Relaxed point defects in Y3N2F3 (R-3m)

Each is one defect in a periodic cell, named by the atoms that it adds and removes. Nearby atoms may have rearranged, and its site needn't be the most stable one. Unless it was free, the lattice is the bulk crystal's, which may come from another functional.

One N vacancy (F27N17Y27, net moment 0.8 μB), relaxed in r2SCAN:
71
Lattice="5.4507 9.441 0 -16.3522 -9.441 0 -3.6338 4.196 9.9339" pbc="T T T"
Y -14.524 -6.302 0.002
Y -7.269 0.013 0.002
Y -5.46 3.142 0.012
Y -9.173 -3.101 0.059
Y -1.821 3.048 0.059
Y 0.083 6.342 0.061
N -12.707 -5.256 1.412
N -10.892 -2.102 1.352
N -7.265 -2.108 1.371
N -9.086 1.048 1.397
N -5.455 1.064 1.412
N -1.816 1.059 1.352
N -3.648 4.188 1.39
N -0.007 4.204 1.371
N 1.8 7.333 1.353
Y -12.713 -1.046 2.748
Y -16.336 -7.352 2.764
Y -14.529 -4.208 2.781
Y -10.913 -4.219 2.787
Y -9.084 -1.031 2.764
Y -5.458 -1.037 2.781
Y -7.266 2.099 2.774
Y -3.66 2.099 2.787
Y -1.815 5.246 2.753
F -12.722 -3.129 3.432
F -1.813 3.135 3.422
F -3.642 6.303 3.422
F 1.83 9.429 3.432
F -10.914 -0.007 3.47
F -7.272 -0.01 3.458
F -9.095 3.148 3.458
F 0.007 6.298 3.478
F -5.454 3.145 3.572
F -12.74 -1.062 4.948
F -1.865 5.217 4.945
F -14.478 -4.217 4.962
F -9.076 -1.057 4.959
F -7.382 2.032 4.981
F -3.526 2.024 4.981
F -10.904 2.11 4.959
F -5.461 5.376 4.981
F 0.011 8.453 4.962
F -16.351 -5.184 6.406
F -14.59 -2.129 6.412
F -5.454 1.087 6.441
F -7.236 4.174 6.441
F -3.668 4.176 6.429
F -1.763 7.314 6.406
F -10.902 -1.999 6.576
F -12.633 0.999 6.576
F -9.172 0.999 6.585
Y -12.829 -1.113 7.124
Y -10.904 2.225 7.13
Y -3.525 8.326 7.13
Y -7.282 2.089 7.162
Y -9.065 5.235 7.171
Y -1.838 5.233 7.155
Y -5.453 5.26 7.163
Y 0.001 8.414 7.171
Y 1.829 11.53 7.163
N -14.556 -0.006 8.522
N -12.722 3.17 8.519
N -9.085 3.175 8.523
N -7.284 6.279 8.522
N -3.615 6.28 8.519
N -1.793 9.427 8.523
N -16.356 -3.149 8.563
N -5.45 3.147 8.56
Y -7.266 4.195 9.92
Y -3.637 4.194 9.908
Y 0 10.492 9.92
